Relaxed structures from a DFT study of a C dangling bond (backed by three Si) near the interface of SiO2 on 4H-SiC(11-20)

They can include metastable forms and reference structures, such as a clean host or a free molecule. Learned potentials proposed many of the starting structures, and made any amorphous part.

A reaction's end (C80H5O57Si106, net moment 1 μB), relaxed in r2SCAN:
248
Lattice="10.6618 0 0 0 10.0772 0 0.455 0.5969 26.1351" pbc="T T T"
C 8.101 2.122 0.519
Si 2.801 0.165 0.619
C 2.821 2.087 0.585
C 6.416 9.527 0.613
Si 8.117 0.221 0.711
Si 4.57 5.197 0.715
C 4.549 7.086 0.657
C 10.048 7.23 0.747
Si 6.341 7.632 0.659
Si 1.018 2.644 0.769
Si 6.328 2.733 0.765
C 0.931 4.54 0.776
C 6.335 4.605 0.812
Si 9.919 5.362 0.782
C 1.083 9.523 0.755
Si 1.172 7.679 0.89
Si 9.019 2.739 2.134
Si 0.124 0.182 2.223
Si 5.446 0.16 2.158
Si 3.695 2.678 2.183
C 3.683 4.562 2.236
C 7.268 7.117 2.218
Si 3.718 7.722 2.249
Si 9.044 7.781 2.235
C 3.672 9.626 2.193
C 9.012 9.668 2.226
C 5.46 2.048 2.254
C 0.117 2.066 2.261
C 9.025 4.63 2.265
Si 1.91 5.173 2.286
Si 7.247 5.233 2.304
C 1.982 7.043 2.372
Si 2.799 0.177 3.745
C 2.792 2.07 3.738
C 8.132 2.099 3.717
C 6.355 9.626 3.721
Si 8.126 0.206 3.755
Si 1.011 2.691 3.793
Si 6.349 2.692 3.779
C 1.015 4.572 3.816
C 6.348 4.582 3.81
Si 4.576 5.21 3.779
Si 9.909 5.223 3.803
C 4.61 7.109 3.774
C 9.914 7.125 3.783
Si 1.034 7.73 3.823
Si 6.378 7.742 3.762
C 1.026 9.619 3.762
Si 0.132 0.179 5.306
Si 5.463 0.178 5.282
C 0.127 2.07 5.324
C 5.462 2.071 5.312
Si 3.683 2.694 5.29
Si 9.015 2.704 5.289
C 3.686 4.584 5.315
C 9.017 4.591 5.328
Si 1.912 5.214 5.337
Si 7.241 5.219 5.333
C 1.921 7.109 5.347
C 7.252 7.115 5.308
Si 3.698 7.734 5.307
Si 9.023 7.745 5.315
C 3.687 9.623 5.29
C 9.012 9.636 5.295
Si 2.797 0.178 6.835
Si 8.126 0.184 6.835
C 2.794 2.073 6.832
C 8.125 2.078 6.834
C 4.584 7.112 6.841
Si 6.358 7.739 6.842
C 1.02 9.627 6.848
C 6.35 9.627 6.828
Si 1.016 2.697 6.862
Si 6.348 2.698 6.853
C 1.022 4.586 6.871
C 6.352 4.587 6.864
Si 4.578 5.217 6.853
Si 9.909 5.221 6.86
C 9.913 7.117 6.852
Si 1.028 7.738 6.868
C 5.458 2.075 8.392
C 10.787 2.077 8.405
Si 3.68 2.697 8.375
Si 9.012 2.702 8.383
C 3.689 4.585 8.391
C 9.02 4.59 8.391
Si 1.914 5.218 8.405
Si 7.245 5.22 8.396
C 1.918 7.114 8.4
C 7.249 7.116 8.379
Si 3.694 7.736 8.376
Si 9.024 7.741 8.386
C 3.683 9.624 8.375
C 9.013 9.63 8.373
Si 5.459 10.257 8.374
Si 10.79 10.26 8.389
C 2.786 2.07 9.905
C 8.118 2.079 9.921
Si 6.342 2.7 9.937
C 1.028 4.589 9.945
C 6.359 4.589 9.935
Si 4.583 5.216 9.928
Si 9.915 5.221 9.923
C 4.59 7.11 9.902
C 9.921 7.116 9.92
Si 1.031 7.741 9.933
Si 6.365 7.74 9.915
C 1.012 9.633 9.931
C 6.344 9.63 9.915
Si 2.79 10.254 9.916
Si 8.121 10.261 9.907
Si 1.012 2.701 9.952
Si 3.666 2.693 11.438
C 7.279 7.118 11.445
Si 3.704 7.725 11.432
C 9.006 9.636 11.436
C 5.443 2.079 11.482
C 10.772 2.093 11.516
Si 9.001 2.704 11.462
C 3.695 4.575 11.465
C 9.033 4.591 11.456
Si 1.928 5.221 11.482
Si 7.256 5.22 11.467
C 1.928 7.116 11.463
Si 9.05 7.749 11.459
C 3.678 9.615 11.454
Si 5.44 10.264 11.453
Si 10.782 10.271 11.476
C 2.735 2.048 12.92
C 4.649 7.049 12.906
C 8.08 2.065 12.994
Si 6.327 2.703 13.041
C 6.376 4.585 13.023
Si 4.596 5.172 13.011
Si 9.95 5.239 12.971
C 9.956 7.119 12.999
Si 1.073 7.757 13.016
Si 6.384 7.752 12.958
C 1.007 9.634 13.011
C 6.3 9.643 12.987
Si 2.771 10.246 12.992
Si 8.069 10.251 12.97
Si 1.016 2.735 13.07
C 1.081 4.632 13.055
C 9.053 9.518 14.32
Si 3.566 2.606 14.446
Si 8.966 2.745 14.449
Si 3.859 7.692 14.407
C 9.036 4.626 14.48
Si 7.283 5.31 14.504
C 2.075 7.218 14.537
C 7.257 7.17 14.509
Si 9.014 7.702 14.534
C 3.722 9.534 14.485
Si 10.703 10.235 14.525
C 5.354 2.051 14.57
C 10.71 2.051 14.603
C 3.723 4.51 14.599
Si 1.991 5.338 14.607
Si 5.451 10.234 14.584
H 2.864 2.091 15.638
O 4.759 7.276 15.744
O 0.959 5.066 15.834
O 3.056 9.493 15.811
O 6.204 9.476 15.834
O 5.463 2.7 15.888
O 6.433 5.012 15.868
Si 10.014 5.327 15.921
O 9.702 6.939 15.859
O 0.557 9.473 15.873
O 0.32 2.445 16.011
O 8.427 2.383 15.969
Si 4.985 4.293 16.002
Si 6.298 7.832 15.983
Si 1.783 8.416 15.966
H 8.392 10.173 16.683
Si 9.662 2.826 16.956
H 8.928 9.802 17.035
O 9.593 4.448 17.229
O 4.358 4.615 17.443
O 6.938 7.483 17.439
O 1.664 7.61 17.351
O 9.66 2.095 18.36
Si 7.161 8.084 18.941
Si 4.559 4.258 18.999
Si 1.75 7.773 18.952
O 8.628 8.773 19.05
O 3.331 8.013 19.214
O 5.877 9.054 19.162
O 3.979 2.799 19.289
O 6.13 4.273 19.357
O 0.653 8.895 19.375
O 3.718 10.411 19.629
O 1.421 6.443 19.825
Si 9.311 2.092 19.932
O 3.778 5.305 19.925
Si 4.422 9.005 19.862
Si 9.861 9.17 20.038
Si 3.295 1.723 20.25
O 7.76 2.41 20.199
O 7.135 7.027 20.157
O 1.701 1.961 20.257
O 9.694 0.633 20.456
Si 6.871 3.666 20.665
O 10.164 3.183 20.761
Si 2.478 5.682 20.802
Si 0.993 2.955 21.318
O 1.758 4.374 21.4
O 7.734 4.836 21.352
O 9.777 8.385 21.436
O 4.61 8.619 21.419
Si 7.158 6.318 21.61
O 3.709 1.762 21.81
O 5.783 3.237 21.756
O 3.011 6.599 22.032
O 5.649 6.323 22.208
Si 4.407 7.347 22.398
Si 4.99 2.192 22.674
O 8.105 6.99 22.734
O 1.018 2.283 22.802
Si 8.992 8.335 22.838
O 5.903 0.913 22.983
O 7.999 9.571 23.134
Si 7.196 0.657 23.92
O 8.077 2.026 23.925
O 4.404 7.892 23.914
O 4.528 2.886 24.046
O 10.043 3.772 24.047
O 10.124 8.253 23.996
Si 0.859 3.13 24.168
O 2.223 4.022 24.342
O 7.593 4.564 24.433
Si 8.643 3.304 24.742
Si 3.637 3.668 25.124
Si 3.96 8.356 25.382
Si 10.3 8.981 25.418
O 6.475 10.472 25.378
O 4.319 5.097 25.528
Si 7.768 5.799 25.502
O 7.447 7.423 25.463
O 0.967 9.957 25.529
O 3.87 9.996 25.48
O 9.149 10.119 25.526
O 0.757 2.454 25.641
H 6.014 2.888 25.737
O 9.378 5.658 25.679
O 2.471 7.748 25.708
H 1.913 5.533 26.04

A reaction's end (C80H5O57Si106, net moment 1 μB), relaxed in r2SCAN:
248
Lattice="10.6618 0 0 0 10.0772 0 0.455 0.5969 26.1351" pbc="T T T"
C 8.108 2.114 0.519
Si 2.809 0.157 0.618
C 2.828 2.079 0.584
C 6.423 9.52 0.611
Si 8.124 0.212 0.709
Si 4.576 5.189 0.716
C 4.556 7.078 0.657
C 10.054 7.222 0.737
Si 6.348 7.624 0.658
Si 1.024 2.634 0.766
Si 6.334 2.725 0.764
C 0.937 4.531 0.775
C 6.341 4.597 0.811
Si 9.925 5.353 0.78
C 1.09 9.514 0.753
Si 1.179 7.67 0.885
Si 9.025 2.73 2.133
Si 0.13 0.172 2.221
Si 5.453 0.151 2.158
Si 3.702 2.669 2.183
C 3.689 4.553 2.236
C 7.274 7.108 2.217
Si 3.724 7.713 2.248
Si 9.051 7.772 2.23
C 3.679 9.617 2.192
C 9.018 9.659 2.225
C 5.466 2.039 2.254
C 0.124 2.056 2.259
C 9.031 4.621 2.264
Si 1.916 5.163 2.285
Si 7.253 5.224 2.304
C 1.987 7.033 2.369
Si 2.806 0.167 3.746
C 2.799 2.06 3.738
C 8.138 2.088 3.717
C 6.362 9.616 3.722
Si 8.132 0.195 3.756
Si 1.017 2.68 3.792
Si 6.356 2.682 3.78
C 1.022 4.562 3.815
C 6.354 4.572 3.809
Si 4.582 5.199 3.779
Si 9.915 5.213 3.803
C 4.616 7.099 3.773
C 9.919 7.115 3.781
Si 1.04 7.72 3.821
Si 6.384 7.732 3.762
C 1.032 9.609 3.762
Si 0.138 0.168 5.307
Si 5.469 0.167 5.283
C 0.133 2.059 5.324
C 5.469 2.06 5.313
Si 3.69 2.683 5.291
Si 9.022 2.693 5.29
C 3.693 4.573 5.316
C 9.024 4.58 5.329
Si 1.918 5.203 5.337
Si 7.247 5.208 5.333
C 1.927 7.099 5.346
C 7.258 7.104 5.308
Si 3.704 7.724 5.307
Si 9.029 7.734 5.314
C 3.693 9.613 5.29
C 9.018 9.625 5.298
Si 2.804 0.167 6.836
Si 8.133 0.172 6.84
C 2.801 2.061 6.833
C 8.132 2.066 6.836
C 4.59 7.1 6.842
Si 6.364 7.727 6.843
C 1.026 9.615 6.85
C 6.356 9.615 6.831
Si 1.023 2.686 6.862
Si 6.354 2.686 6.854
C 1.028 4.574 6.871
C 6.359 4.575 6.865
Si 4.584 5.205 6.854
Si 9.915 5.209 6.861
C 9.919 7.106 6.853
Si 1.034 7.727 6.869
C 5.465 2.062 8.394
C 10.794 2.065 8.406
Si 3.686 2.684 8.377
Si 9.018 2.689 8.385
C 3.695 4.573 8.391
C 9.027 4.577 8.393
Si 1.92 5.206 8.405
Si 7.251 5.207 8.397
C 1.924 7.102 8.4
C 7.255 7.103 8.38
Si 3.7 7.723 8.377
Si 9.03 7.729 8.388
C 3.69 9.612 8.378
C 9.019 9.618 8.381
Si 5.466 10.245 8.378
Si 10.796 10.248 8.392
C 2.793 2.057 9.907
C 8.125 2.064 9.925
Si 6.349 2.686 9.94
C 1.034 4.576 9.946
C 6.365 4.575 9.936
Si 4.589 5.202 9.929
Si 9.921 5.208 9.925
C 4.595 7.096 9.903
C 9.927 7.103 9.923
Si 1.037 7.728 9.935
Si 6.37 7.726 9.916
C 1.018 9.62 9.934
C 6.351 9.616 9.92
Si 2.796 10.241 9.92
Si 8.128 10.246 9.92
Si 1.019 2.688 9.953
Si 3.673 2.678 11.44
C 7.284 7.103 11.445
Si 3.709 7.711 11.434
C 5.45 2.065 11.485
C 10.778 2.079 11.517
Si 9.008 2.69 11.466
C 3.701 4.56 11.466
C 9.039 4.578 11.459
Si 1.934 5.208 11.483
Si 7.261 5.206 11.468
C 1.933 7.103 11.464
Si 9.055 7.734 11.463
C 3.683 9.601 11.46
C 9.011 9.621 11.458
Si 5.447 10.25 11.46
Si 10.787 10.257 11.48
C 2.74 2.033 12.921
C 4.653 7.034 12.906
C 8.089 2.046 12.998
Si 6.336 2.686 13.043
C 6.383 4.569 13.024
Si 4.602 5.157 13.011
Si 9.954 5.23 12.976
C 9.958 7.112 13.008
Si 1.077 7.742 13.018
Si 6.388 7.737 12.958
C 1.003 9.618 13.017
C 6.31 9.628 12.993
Si 2.769 10.23 12.997
Si 8.089 10.226 12.993
Si 1.023 2.723 13.07
C 1.086 4.62 13.056
Si 3.571 2.592 14.447
Si 8.978 2.73 14.447
Si 3.861 7.677 14.406
C 9.041 4.609 14.484
Si 7.291 5.298 14.502
C 2.078 7.204 14.539
C 7.266 7.158 14.505
Si 9.025 7.7 14.534
C 3.725 9.519 14.489
C 8.992 9.556 14.475
Si 10.702 10.215 14.522
C 5.36 2.036 14.57
C 10.722 2.034 14.597
C 3.728 4.496 14.598
Si 1.995 5.324 14.608
Si 5.453 10.218 14.588
H 8.499 9.933 15.379
H 2.872 2.077 15.64
O 4.763 7.256 15.743
O 0.964 5.05 15.835
O 3.064 9.473 15.817
O 6.204 9.459 15.843
O 5.473 2.692 15.884
O 6.44 5.004 15.867
Si 10.018 5.31 15.923
O 9.706 6.921 15.86
O 0.565 9.462 15.874
O 8.445 2.339 15.967
O 0.333 2.426 16.008
Si 4.992 4.285 15.998
Si 6.301 7.811 15.98
Si 1.787 8.402 15.969
Si 9.674 2.801 16.953
O 9.598 4.423 17.227
O 4.366 4.614 17.438
O 6.951 7.472 17.432
O 1.662 7.593 17.352
H 6.488 1.402 17.939
O 9.658 2.061 18.353
Si 7.176 8.105 18.921
Si 4.565 4.273 18.997
Si 1.736 7.777 18.953
O 8.616 8.863 18.976
O 3.313 8.027 19.22
O 5.865 9.031 19.151
O 3.988 2.815 19.294
O 6.133 4.296 19.364
O 0.638 8.903 19.357
O 3.733 10.426 19.613
O 1.41 6.454 19.839
Si 9.318 2.1 19.929
O 3.773 5.325 19.907
Si 4.414 9.012 19.858
Si 9.843 9.195 20.006
Si 3.305 1.731 20.245
O 7.77 2.428 20.202
O 7.213 7.063 20.151
O 1.711 1.964 20.251
O 9.703 0.648 20.474
O 10.18 3.199 20.737
Si 6.878 3.681 20.666
Si 2.481 5.692 20.8
Si 1.003 2.962 21.309
O 7.747 4.85 21.345
O 1.773 4.378 21.398
O 9.731 8.383 21.389
O 4.599 8.641 21.419
Si 7.184 6.337 21.597
O 3.719 1.766 21.805
O 5.794 3.248 21.76
O 3.023 6.603 22.03
O 5.664 6.349 22.166
Si 4.417 7.359 22.389
Si 5 2.197 22.672
O 8.117 6.99 22.745
O 1.02 2.288 22.792
Si 8.996 8.342 22.82
O 5.91 0.916 22.981
O 8.001 9.572 23.128
Si 7.201 0.656 23.918
O 8.085 2.021 23.925
O 4.422 7.885 23.912
O 4.536 2.884 24.045
O 10.048 3.769 24.047
O 10.142 8.272 23.967
Si 0.864 3.126 24.164
O 2.229 4.017 24.34
O 7.597 4.557 24.433
Si 8.65 3.299 24.743
Si 3.643 3.662 25.123
Si 3.97 8.348 25.38
Si 10.31 8.976 25.404
O 6.482 10.467 25.377
O 4.324 5.091 25.529
Si 7.773 5.792 25.501
O 7.454 7.417 25.463
O 0.976 9.952 25.525
O 3.878 9.987 25.479
O 9.156 10.112 25.523
O 0.764 2.447 25.636
H 6.019 2.88 25.737
O 9.383 5.649 25.677
O 2.48 7.74 25.702
H 1.919 5.525 26.04

A reaction's end (C80H5O57Si106, net moment 1 μB), relaxed in HSE06:
248
Lattice="10.6618 0 0 0 10.0772 0 0.455 0.5969 26.1351" pbc="T T T"
C 8.103 2.115 0.54
Si 2.798 0.153 0.632
C 2.825 2.076 0.595
C 6.414 9.52 0.62
Si 8.115 0.211 0.73
Si 4.571 5.188 0.734
C 4.549 7.076 0.666
Si 6.341 7.621 0.673
Si 1.024 2.637 0.779
Si 6.33 2.727 0.781
C 0.934 4.532 0.792
C 6.336 4.596 0.836
Si 9.922 5.353 0.804
C 10.05 7.221 0.759
C 1.077 9.514 0.76
Si 1.173 7.671 0.905
Si 9.02 2.73 2.147
Si 5.447 0.148 2.166
Si 0.125 0.172 2.231
Si 3.697 2.667 2.192
C 3.684 4.552 2.25
C 7.271 7.109 2.23
Si 9.046 7.773 2.246
C 3.673 9.617 2.201
C 9.014 9.659 2.239
C 5.46 2.036 2.265
C 0.118 2.056 2.269
C 9.027 4.621 2.281
Si 1.912 5.162 2.298
Si 7.251 5.226 2.321
Si 3.719 7.713 2.256
C 1.985 7.032 2.383
C 2.792 2.061 3.743
C 8.132 2.09 3.725
C 6.356 9.618 3.727
Si 2.8 0.169 3.751
Si 8.126 0.198 3.763
Si 1.012 2.682 3.798
Si 6.35 2.683 3.786
C 1.017 4.563 3.825
C 6.349 4.574 3.821
Si 4.579 5.201 3.787
Si 9.912 5.215 3.813
C 4.614 7.101 3.778
C 9.917 7.116 3.79
Si 1.036 7.722 3.83
Si 6.38 7.734 3.769
C 1.027 9.611 3.767
Si 0.132 0.171 5.308
Si 5.463 0.17 5.283
C 0.126 2.061 5.327
C 5.461 2.062 5.316
Si 3.684 2.686 5.292
Si 9.016 2.696 5.292
C 3.688 4.576 5.319
C 9.019 4.583 5.334
Si 1.915 5.206 5.341
Si 7.244 5.211 5.338
C 7.256 7.107 5.311
Si 3.701 7.727 5.308
Si 9.025 7.737 5.318
C 3.689 9.616 5.291
C 9.014 9.628 5.298
C 1.925 7.101 5.35
Si 2.798 0.172 6.832
Si 8.127 0.178 6.834
C 2.794 2.066 6.83
C 8.124 2.071 6.833
C 4.588 7.105 6.84
Si 6.361 7.732 6.841
C 1.021 9.62 6.846
C 6.352 9.62 6.826
Si 1.017 2.69 6.861
Si 6.348 2.691 6.852
C 1.024 4.579 6.871
C 6.354 4.58 6.866
Si 4.58 5.21 6.853
Si 9.912 5.215 6.86
C 9.917 7.11 6.851
Si 1.031 7.732 6.868
C 5.457 2.069 8.387
C 10.787 2.071 8.401
Si 3.68 2.691 8.369
Si 9.012 2.696 8.378
C 3.691 4.58 8.386
C 9.022 4.584 8.387
Si 1.917 5.213 8.4
Si 7.248 5.215 8.392
C 1.922 7.108 8.395
C 7.253 7.109 8.375
Si 3.697 7.73 8.371
Si 9.027 7.735 8.381
C 3.685 9.618 8.369
C 9.015 9.624 8.367
Si 5.459 10.252 8.368
Si 10.791 10.255 8.383
C 2.786 2.065 9.895
C 8.117 2.073 9.913
Si 1.012 2.696 9.944
Si 6.343 2.695 9.928
C 1.03 4.583 9.937
C 6.361 4.584 9.928
Si 4.586 5.211 9.92
Si 9.918 5.216 9.914
C 4.594 7.104 9.892
C 9.925 7.111 9.911
Si 1.034 7.737 9.925
Si 6.368 7.735 9.906
C 1.014 9.628 9.922
C 6.346 9.625 9.905
Si 2.791 10.249 9.906
Si 8.121 10.256 9.897
Si 3.666 2.689 11.424
Si 9.001 2.7 11.45
C 9.034 4.586 11.443
C 7.284 7.113 11.433
Si 3.707 7.721 11.419
Si 9.053 7.745 11.446
C 3.68 9.611 11.44
C 9.007 9.633 11.423
Si 5.441 10.261 11.438
C 5.442 2.075 11.469
C 10.771 2.088 11.504
C 3.697 4.571 11.453
Si 1.931 5.218 11.469
Si 7.258 5.216 11.456
C 1.933 7.112 11.451
Si 10.783 10.267 11.463
C 2.732 2.044 12.901
C 4.653 7.045 12.888
Si 6.387 7.75 12.942
C 8.08 2.062 12.98
Si 6.326 2.699 13.024
C 1.083 4.628 13.04
C 6.378 4.581 13.007
Si 4.599 5.169 12.995
Si 9.953 5.236 12.953
C 9.961 7.115 12.982
Si 1.077 7.755 13
C 1.009 9.632 12.992
C 6.3 9.64 12.969
Si 2.773 10.242 12.973
Si 8.069 10.248 12.951
Si 1.014 2.731 13.054
C 9.057 9.514 14.296
Si 3.568 2.606 14.421
Si 8.971 2.744 14.43
Si 3.864 7.695 14.385
C 5.355 2.053 14.549
C 9.038 4.625 14.46
Si 7.284 5.311 14.485
C 2.081 7.219 14.519
C 7.259 7.17 14.492
Si 9.017 7.696 14.51
C 3.717 9.536 14.47
Si 10.707 10.235 14.5
C 10.715 2.052 14.588
C 3.725 4.508 14.578
Si 1.995 5.339 14.584
Si 5.447 10.234 14.559
H 2.874 2.095 15.619
O 4.763 7.285 15.721
O 5.472 2.698 15.847
O 6.429 5.016 15.844
O 0.963 5.074 15.809
O 9.704 6.937 15.833
O 0.559 9.471 15.845
O 3.054 9.497 15.774
O 6.205 9.481 15.805
Si 10.02 5.33 15.893
Si 1.787 8.421 15.945
O 8.444 2.388 15.953
O 0.326 2.454 15.972
Si 4.989 4.285 15.978
Si 6.298 7.841 15.963
H 8.383 10.189 16.686
Si 9.68 2.838 16.93
H 8.928 9.808 17.014
O 9.605 4.456 17.201
O 1.673 7.635 17.339
O 4.365 4.591 17.421
O 6.929 7.507 17.424
O 9.693 2.12 18.339
Si 1.733 7.79 18.942
Si 7.145 8.095 18.931
Si 4.549 4.261 18.983
O 8.606 8.787 19.054
O 3.306 8.034 19.229
O 5.856 9.052 19.161
O 3.984 2.802 19.288
O 6.11 4.295 19.364
O 0.625 8.899 19.357
O 3.714 10.426 19.635
O 1.403 6.459 19.811
Si 9.321 2.118 19.904
O 3.744 5.309 19.883
Si 4.406 9.017 19.868
Si 9.843 9.189 20.029
O 7.123 7.031 20.137
O 7.772 2.453 20.151
Si 3.302 1.737 20.259
O 1.713 1.981 20.274
O 9.681 0.655 20.425
Si 6.874 3.684 20.653
O 10.17 3.193 20.751
Si 2.464 5.699 20.779
Si 0.994 2.978 21.321
O 7.725 4.858 21.344
O 1.746 4.401 21.395
O 9.777 8.432 21.443
O 4.595 8.637 21.425
Si 7.152 6.34 21.595
O 3.729 1.776 21.813
O 5.814 3.226 21.758
O 3.012 6.608 22.007
O 5.646 6.351 22.198
Si 4.397 7.36 22.395
Si 5.006 2.203 22.683
O 8.103 7.018 22.708
O 1.02 2.314 22.806
Si 8.992 8.356 22.841
O 5.91 0.927 23.015
O 7.999 9.582 23.157
Si 7.201 0.664 23.948
O 4.378 7.885 23.917
O 8.085 2.025 23.961
O 4.533 2.905 24.046
O 10.117 8.259 24.004
O 10.044 3.771 24.076
Si 0.862 3.138 24.183
O 2.226 4.024 24.367
O 7.599 4.557 24.464
Si 8.65 3.302 24.775
Si 3.642 3.664 25.138
Si 3.953 8.345 25.391
Si 10.298 8.973 25.431
O 6.484 10.471 25.404
Si 7.771 5.788 25.532
O 7.447 7.406 25.484
O 3.868 9.982 25.497
O 9.148 10.109 25.548
O 0.767 2.451 25.65
O 4.322 5.088 25.552
O 0.962 9.949 25.554
H 6.015 2.89 25.749
O 9.379 5.645 25.706
O 2.468 7.741 25.724
H 1.913 5.528 26.056

A reaction's end (C80H5O57Si106, net moment 1 μB), relaxed in HSE06:
248
Lattice="10.6618 0 0 0 10.0772 0 0.455 0.5969 26.1351" pbc="T T T"
C 8.103 2.115 0.541
Si 2.799 0.152 0.631
C 2.825 2.075 0.595
C 6.414 9.52 0.619
Si 8.116 0.21 0.729
Si 4.571 5.188 0.735
C 4.549 7.076 0.666
Si 6.341 7.621 0.674
Si 1.023 2.635 0.777
Si 6.33 2.726 0.782
C 0.934 4.531 0.792
C 6.335 4.596 0.836
Si 9.921 5.353 0.802
C 10.049 7.221 0.751
C 1.077 9.513 0.758
Si 1.173 7.67 0.901
Si 9.019 2.728 2.147
Si 5.447 0.147 2.167
Si 0.125 0.17 2.231
Si 3.696 2.666 2.192
C 7.271 7.107 2.23
Si 9.046 7.771 2.242
C 3.673 9.615 2.201
C 9.014 9.658 2.239
C 5.46 2.035 2.266
C 0.118 2.054 2.268
C 3.683 4.55 2.251
C 9.027 4.619 2.281
Si 1.911 5.161 2.298
Si 7.25 5.224 2.322
Si 3.719 7.712 2.256
C 1.984 7.031 2.381
C 2.792 2.058 3.744
C 8.132 2.087 3.726
C 6.356 9.615 3.728
Si 2.8 0.166 3.752
Si 8.126 0.195 3.764
Si 1.011 2.679 3.798
Si 6.35 2.681 3.788
C 1.016 4.56 3.825
C 6.348 4.571 3.821
Si 4.578 5.199 3.788
Si 9.912 5.213 3.814
C 4.613 7.098 3.779
C 9.916 7.114 3.788
Si 1.036 7.719 3.829
Si 6.38 7.732 3.77
C 1.027 9.608 3.768
Si 0.132 0.167 5.309
Si 5.463 0.166 5.285
C 0.126 2.058 5.327
C 5.462 2.059 5.317
Si 3.684 2.682 5.293
Si 9.016 2.692 5.294
C 3.687 4.572 5.32
C 9.019 4.58 5.335
Si 1.914 5.202 5.342
Si 7.243 5.208 5.34
C 7.255 7.104 5.312
Si 3.7 7.723 5.309
Si 9.025 7.733 5.318
C 3.688 9.612 5.293
C 9.013 9.624 5.301
C 1.924 7.098 5.35
Si 2.798 0.167 6.835
Si 8.127 0.173 6.839
C 2.794 2.061 6.831
C 8.124 2.066 6.836
C 4.587 7.1 6.841
Si 6.36 7.727 6.842
C 1.021 9.615 6.848
C 6.351 9.616 6.829
Si 1.017 2.686 6.862
Si 6.348 2.686 6.854
C 1.023 4.574 6.872
C 6.353 4.575 6.867
Si 4.58 5.205 6.854
Si 9.912 5.21 6.862
C 9.916 7.106 6.852
Si 1.03 7.727 6.869
C 5.457 2.063 8.389
C 10.787 2.065 8.402
Si 3.68 2.685 8.371
Si 9.012 2.69 8.381
C 3.69 4.574 8.387
C 9.021 4.578 8.389
Si 1.917 5.207 8.402
Si 7.247 5.209 8.393
C 1.921 7.103 8.396
C 7.252 7.103 8.376
Si 3.696 7.724 8.372
Si 9.026 7.73 8.384
C 3.685 9.613 8.372
C 9.014 9.619 8.376
Si 5.46 10.246 8.372
Si 10.79 10.249 8.386
C 2.786 2.058 9.897
C 8.118 2.066 9.917
Si 1.012 2.689 9.945
Si 6.343 2.687 9.931
C 1.029 4.577 9.938
C 6.36 4.576 9.929
Si 4.585 5.204 9.921
Si 9.918 5.21 9.917
C 4.593 7.098 9.894
C 9.924 7.104 9.914
Si 1.033 7.73 9.927
Si 6.367 7.728 9.908
C 1.013 9.622 9.925
C 6.346 9.617 9.91
Si 2.791 10.243 9.91
Si 8.122 10.248 9.911
Si 3.667 2.68 11.426
C 9.034 4.58 11.447
C 7.282 7.105 11.433
Si 3.705 7.714 11.421
Si 9.052 7.736 11.45
C 3.678 9.604 11.447
C 9.007 9.623 11.444
Si 5.442 10.252 11.444
C 5.443 2.067 11.471
C 10.771 2.081 11.505
Si 9.001 2.692 11.454
C 3.696 4.563 11.454
Si 1.931 5.211 11.47
Si 7.258 5.208 11.457
C 1.931 7.105 11.453
Si 10.782 10.259 11.466
C 2.732 2.036 12.903
C 4.652 7.037 12.889
Si 6.385 7.741 12.942
C 8.083 2.049 12.984
Si 6.329 2.688 13.025
C 1.081 4.623 13.04
C 6.378 4.571 13.008
Si 4.598 5.16 12.995
Si 9.951 5.233 12.958
C 9.956 7.115 12.991
Si 1.075 7.746 13.002
C 0.999 9.622 12.998
C 6.304 9.632 12.975
Si 2.765 10.234 12.979
Si 8.083 10.229 12.975
Si 1.015 2.725 13.054
Si 3.568 2.598 14.422
Si 8.977 2.735 14.429
Si 3.86 7.686 14.385
C 5.355 2.045 14.55
C 9.036 4.614 14.464
Si 7.286 5.304 14.483
C 2.078 7.211 14.522
C 7.263 7.164 14.488
Si 9.022 7.704 14.512
C 3.713 9.527 14.475
C 8.987 9.56 14.454
Si 10.696 10.221 14.498
C 10.721 2.042 14.584
C 3.724 4.501 14.577
Si 1.993 5.331 14.585
Si 5.443 10.224 14.562
H 8.494 9.936 15.357
H 2.877 2.087 15.622
O 4.76 7.271 15.72
O 5.474 2.698 15.842
O 6.431 5.014 15.843
O 0.961 5.065 15.811
O 9.7 6.927 15.834
O 0.561 9.467 15.846
O 3.057 9.483 15.782
O 6.2 9.468 15.813
Si 10.017 5.32 15.896
Si 1.785 8.413 15.948
O 8.456 2.348 15.951
O 0.332 2.44 15.971
Si 4.99 4.285 15.974
Si 6.295 7.825 15.958
Si 9.685 2.819 16.927
O 9.603 4.436 17.2
O 1.663 7.625 17.341
O 4.369 4.599 17.416
O 6.939 7.498 17.415
H 6.483 1.369 17.926
O 9.683 2.093 18.333
Si 1.708 7.805 18.942
Si 7.156 8.112 18.911
Si 4.547 4.295 18.983
O 8.586 8.88 18.981
O 3.271 8.076 19.236
O 5.838 9.017 19.156
O 3.959 2.852 19.308
O 0.598 8.916 19.338
O 6.107 4.32 19.372
O 3.76 10.466 19.613
O 1.388 6.48 19.825
Si 9.323 2.134 19.903
O 3.748 5.368 19.859
Si 4.394 9.034 19.866
Si 9.815 9.221 20
O 7.208 7.063 20.13
O 7.779 2.479 20.16
Si 3.306 1.754 20.26
O 1.712 1.965 20.276
O 9.68 0.677 20.445
O 10.186 3.218 20.725
Si 6.872 3.704 20.658
Si 2.468 5.718 20.773
Si 1.003 2.985 21.309
O 7.727 4.874 21.347
O 1.776 4.398 21.372
O 9.723 8.435 21.398
O 4.568 8.67 21.428
Si 7.173 6.364 21.585
O 3.729 1.784 21.815
O 5.812 3.24 21.76
O 3.015 6.616 22.009
O 5.655 6.39 22.154
Si 4.397 7.38 22.387
Si 5.006 2.213 22.683
O 8.108 7.022 22.724
O 1.015 2.33 22.797
Si 8.988 8.368 22.826
O 5.909 0.936 23.015
O 7.994 9.589 23.153
Si 7.199 0.67 23.948
O 4.389 7.885 23.917
O 8.087 2.028 23.962
O 4.534 2.911 24.047
O 10.129 8.285 23.977
O 10.043 3.776 24.077
Si 0.861 3.144 24.18
O 2.225 4.029 24.365
O 7.596 4.558 24.465
Si 8.65 3.305 24.777
Si 3.64 3.667 25.139
Si 3.956 8.345 25.39
Si 10.301 8.977 25.42
O 6.484 10.474 25.404
Si 7.769 5.788 25.532
O 7.447 7.407 25.485
O 3.869 9.981 25.497
O 9.148 10.108 25.546
O 0.768 2.453 25.645
O 4.321 5.09 25.553
O 0.964 9.951 25.552
O 9.377 5.644 25.706
O 2.47 7.741 25.72
H 6.014 2.889 25.75
H 1.913 5.527 26.056
